Relaxed structures from a DFT study of an O vacancy holding one H in amorphous In-Ga oxide (In:Ga = 1:2)

They can include metastable forms and reference structures, such as a clean host or a free molecule. Learned potentials proposed many of the starting structures, and made any amorphous part.

A periodic cell (Ga48HIn24O107, charge +1), relaxed in r2SCAN:
180
Lattice="12.9683 0 0 0 12.9683 0 0 0 12.9683" pbc="T T T"
O 6.545 12.53 0.05
O 10.951 10.146 0.161
O 6.859 5.04 0.345
In 10.398 2.967 0.493
O 3.554 11.092 0.547
O 10.152 7.158 0.597
Ga 4.789 12.421 0.63
Ga 4.453 2.41 0.71
O 12.152 4.97 0.806
In 3.649 5.774 0.75
Ga 1.349 11.657 0.759
Ga 7.999 0.401 0.966
O 9.186 11.924 0.974
O 5.348 9.005 1.083
O 1.057 9.868 1.111
O 12.479 12.232 1.099
Ga 12.693 1.119 1.189
Ga 0.834 4.181 1.151
Ga 7.1 9.626 1.305
O 1.706 0.34 1.448
O 6.131 2.185 1.54
Ga 7.1 3.767 1.603
O 9.002 4.148 1.627
Ga 11.703 6.627 1.551
Ga 11.097 11.159 1.713
O 10.939 1.535 1.83
O 3.025 7.509 1.868
O 0.5 2.654 2.114
O 3.335 2.515 2.166
O 2.025 5.096 2.206
O 4.556 0.002 2.426
O 4.842 5.2 2.358
O 8.491 9.193 2.467
O 6.589 11.011 2.481
O 0.057 7.307 2.62
Ga 4.287 8.621 2.559
Ga 2.859 0.84 2.746
O 8.033 0.603 2.848
Ga 0.438 9.291 2.83
O 11.594 9.659 2.913
O 10.476 6.33 3.049
Ga 1.793 6.798 3.166
Ga 9.11 7.752 3.34
In 8.453 11.445 3.301
O 6.965 4.074 3.419
O 10.502 11.9 3.382
Ga 5.14 11.54 3.508
In 3.491 4.095 3.606
Ga 6.066 5.892 3.603
In 10.303 1.066 3.716
In 6.189 1.483 3.657
In 9.023 4.595 3.733
O 5.433 7.742 3.724
O 4.014 10.126 3.709
O 1.081 10.972 3.694
O 7.893 6.45 3.813
Ga 0.272 2.688 3.965
O 1.733 8.512 3.977
O 12.47 1.058 4.226
O 2.513 0.459 4.506
O 9.954 2.973 4.495
O 12.416 4.19 4.6
O 4.437 2.459 4.687
O 2.47 5.723 4.651
Ga 11.298 6.532 4.704
Ga 2.302 10.066 4.831
O 5.819 12.618 4.786
In 11.022 10.143 4.903
O 1.843 3.117 5
O 10.049 8.015 4.998
In 0.641 12.526 5.047
O 5.087 5.267 5.06
O 8.942 10.551 5.114
O 7.119 2.26 5.338
O 12.939 6.571 5.362
O 9.585 0.467 5.633
Ga 0.909 4.895 5.638
In 5.288 8.627 5.577
Ga 3.019 1.713 5.838
O 10.106 5.525 5.774
In 5.667 3.536 6.05
O 3.322 9.147 6.092
O 12.54 9.218 6.09
Ga 3.624 5.967 6.239
In 10.954 3.553 6.279
O 11.894 11.74 6.294
Ga 8.947 6.943 6.403
O 7.493 8.19 6.365
O 6.112 10.369 6.411
O 1.6 11.162 6.367
Ga 8.319 1.536 6.461
Ga 7.91 9.986 6.476
Ga 0.499 7.703 6.726
Ga 10.901 0.219 6.882
In 5.52 12.312 6.89
O 11.886 1.766 6.987
O 1.882 6.325 7.025
O 4.813 7.173 7
O 4.361 1.083 7.144
O 3.81 4.28 7.088
O 1.689 1.082 7.19
O 0.1 4.089 7.227
O 7.736 5.79 7.267
O 9.18 2.885 7.355
Ga 0.045 10.533 7.435
O 7.393 0.305 7.493
Ga 2.959 9.673 7.794
Ga 0.436 2.284 8.026
O 6.149 3.25 8.038
O 9.699 7.72 8.038
O 8.803 10.519 7.997
O 3.729 11.359 8.027
O 1.25 8.961 8.112
O 12.511 6.869 8.198
In 6.534 7.262 8.186
Ga 2.373 12.646 8.321
In 8 4.173 8.517
O 10.035 12.902 8.486
Ga 4.594 4.55 8.732
In 1.126 5.289 8.738
Ga 8.235 12.166 8.741
O 11.793 9.7 8.763
Ga 10.81 6.524 8.877
Ga 9.978 9.405 8.888
O 0.796 11.704 8.9
O 10.06 4.878 8.964
In 5.087 1.586 9.095
O 6.249 11.736 9.069
O 3.965 8.944 9.201
O 1.446 3.254 9.387
O 5.835 5.75 9.391
O 6.747 8.903 9.488
Ga 5.318 10.193 9.523
O 12.543 1.44 9.61
O 3.093 5.431 9.589
Ga 0.016 8.339 9.568
O 3.27 0.496 9.777
Ga 10.913 0.624 9.949
O 4.587 3.302 10.11
O 1.144 6.983 10.339
O 9.82 2.085 10.407
Ga 10.491 3.842 10.402
O 11.44 7.132 10.52
In 3.306 7.343 10.456
O 6.522 1.129 10.565
O 7.636 3.818 10.578
O 12.32 4.181 10.558
Ga 0.082 11.429 10.628
O 8.342 12.189 10.645
O 9.559 9.342 10.669
O 11.346 12.112 10.945
Ga 0.202 2.512 10.993
Ga 8.012 2.106 11.122
In 2.864 3.806 11.101
O 0.172 9.587 11.059
Ga 6.5 12.293 11.094
Ga 7.174 8.503 11.287
O 5.147 10.945 11.254
In 6.06 5.135 11.392
O 7.716 6.777 11.401
Ga 2.631 0.511 11.506
H 5.491 8.556 11.658
O 1.812 2.118 11.817
In 12.826 5.831 11.752
O 1.409 12.093 11.832
O 4.428 6.388 11.914
O 10.037 4.441 12.039
O 2.839 8.742 11.995
In 9.52 11.115 11.979
In 10.879 8.426 12.075
O 1.613 4.849 12.508
Ga 1.095 8.859 12.549
Ga 4.358 9.692 12.53
O 4.09 0.877 12.643
O 12.204 2.107 12.575
O 7.753 9.716 12.57
O 4.3 3.915 12.718
O 8.521 1.823 12.874
In 8.763 5.782 12.926
O 12.763 7.575 12.913

A periodic cell (Ga48HIn24O107, charge +1), relaxed in HSE06:
180
Lattice="12.9683 0 0 0 12.9683 0 0 0 12.9683" pbc="T T T"
In 8.772 5.766 0
O 6.53 12.534 0.037
O 10.953 10.144 0.156
O 6.862 5.031 0.353
In 10.341 2.913 0.481
O 3.566 11.105 0.526
O 10.165 7.148 0.589
Ga 4.78 12.438 0.624
Ga 4.433 2.419 0.728
O 12.171 5.009 0.786
In 3.666 5.764 0.765
Ga 1.304 11.678 0.755
O 9.186 11.917 0.942
Ga 7.987 0.371 0.961
O 5.368 9.011 1.083
O 1.058 9.885 1.088
O 12.455 12.251 1.106
Ga 12.675 1.138 1.191
Ga 0.829 4.203 1.153
Ga 7.123 9.627 1.304
O 1.683 0.344 1.462
O 6.103 2.194 1.569
Ga 7.074 3.769 1.622
O 8.986 4.126 1.634
Ga 11.713 6.637 1.55
Ga 11.08 11.163 1.706
O 10.926 1.542 1.842
O 3.06 7.497 1.889
O 0.479 2.675 2.11
O 3.32 2.508 2.183
O 2.033 5.102 2.203
O 4.843 5.185 2.376
O 4.542 12.957 2.423
O 8.493 9.179 2.479
O 6.607 11.005 2.488
O 0.081 7.326 2.589
Ga 4.327 8.605 2.563
Ga 2.852 0.83 2.749
O 8.007 0.58 2.839
Ga 0.453 9.297 2.811
O 11.617 9.693 2.927
O 10.486 6.338 3.051
Ga 1.804 6.803 3.165
In 8.447 11.443 3.324
O 6.969 4.07 3.433
Ga 9.102 7.74 3.356
O 10.474 11.906 3.364
Ga 5.145 11.533 3.496
In 3.482 4.088 3.611
Ga 6.065 5.871 3.628
O 1.127 10.97 3.642
In 10.304 1.064 3.719
In 6.181 1.471 3.67
In 9.018 4.586 3.722
O 5.447 7.728 3.748
O 4.033 10.112 3.695
O 7.896 6.428 3.794
Ga 0.271 2.683 3.963
O 1.722 8.51 3.986
O 12.464 1.056 4.225
O 2.481 0.469 4.507
O 9.942 2.972 4.483
O 12.404 4.172 4.614
O 4.418 2.452 4.691
O 2.467 5.713 4.65
Ga 11.284 6.517 4.717
Ga 2.316 10.061 4.816
O 5.786 12.615 4.785
In 11.017 10.126 4.903
O 1.835 3.118 4.992
O 10.043 8 5.005
In 0.623 12.489 4.979
O 5.084 5.238 5.075
O 8.954 10.542 5.119
O 7.092 2.243 5.351
O 12.93 6.563 5.358
O 9.591 0.483 5.631
Ga 0.902 4.889 5.63
In 5.297 8.635 5.581
Ga 3.002 1.705 5.841
O 10.101 5.515 5.783
In 5.63 3.499 6.07
O 3.352 9.182 6.09
O 12.516 9.208 6.09
Ga 3.629 5.961 6.238
In 10.943 3.537 6.257
O 1.564 11.148 6.307
O 11.887 11.742 6.268
Ga 8.966 6.941 6.436
O 7.51 8.182 6.384
O 6.134 10.372 6.382
Ga 8.307 1.524 6.463
Ga 7.923 9.975 6.481
Ga 0.495 7.704 6.717
Ga 10.912 0.226 6.871
In 5.508 12.3 6.894
O 11.885 1.781 6.99
O 1.891 6.347 7.012
O 4.826 7.173 6.981
O 4.389 1.102 7.143
O 3.808 4.294 7.111
O 1.713 1.131 7.229
O 0.12 4.104 7.226
O 9.171 2.883 7.341
O 7.763 5.799 7.311
Ga 0.05 10.536 7.409
O 7.394 0.276 7.484
Ga 2.97 9.701 7.789
Ga 0.433 2.318 8.035
O 6.145 3.269 8.046
O 9.744 7.716 8.043
O 8.817 10.504 8
O 3.689 11.408 7.962
O 1.262 8.979 8.088
O 12.532 6.87 8.204
In 6.529 7.242 8.177
Ga 2.365 12.679 8.337
In 8.011 4.157 8.513
O 10.038 12.91 8.472
In 1.159 5.316 8.718
Ga 8.241 12.15 8.732
Ga 4.596 4.556 8.751
O 11.814 9.707 8.75
Ga 10.837 6.514 8.894
Ga 10.005 9.4 8.888
O 0.794 11.724 8.879
O 10.057 4.884 8.994
In 5.07 1.596 9.097
O 6.248 11.688 9.052
O 3.975 8.964 9.196
O 1.413 3.306 9.411
O 5.815 5.771 9.411
O 6.775 8.848 9.505
O 12.528 1.478 9.612
O 3.1 5.449 9.601
Ga 0.039 8.356 9.555
Ga 5.377 10.136 9.551
O 3.272 0.493 9.796
Ga 10.909 0.639 9.934
O 4.551 3.291 10.102
O 1.167 7.006 10.329
O 9.803 2.086 10.405
Ga 10.478 3.846 10.428
O 6.523 1.105 10.53
O 11.463 7.144 10.521
In 3.325 7.35 10.466
O 7.602 3.807 10.56
O 12.29 4.196 10.615
Ga 0.086 11.444 10.606
O 8.339 12.162 10.632
O 9.607 9.351 10.669
O 11.351 12.124 10.922
Ga 0.178 2.536 11.007
O 0.211 9.611 11.031
Ga 7.992 2.105 11.112
In 2.855 3.819 11.108
Ga 6.507 12.279 11.082
Ga 7.167 8.473 11.317
O 5.194 10.904 11.26
In 6.09 5.178 11.401
O 7.731 6.761 11.446
Ga 2.616 0.53 11.515
In 12.862 5.859 11.746
H 5.496 8.518 11.659
O 1.793 2.133 11.805
O 1.392 12.117 11.833
O 4.428 6.38 11.928
O 2.858 8.742 11.999
In 9.54 11.111 11.96
O 9.972 4.39 12.063
In 10.883 8.42 12.08
O 1.615 4.855 12.508
Ga 1.106 8.883 12.525
Ga 4.361 9.702 12.547
O 12.173 2.1 12.579
O 7.774 9.691 12.571
O 4.069 0.893 12.658
O 4.277 3.913 12.73
O 8.49 1.795 12.864
O 12.774 7.604 12.888
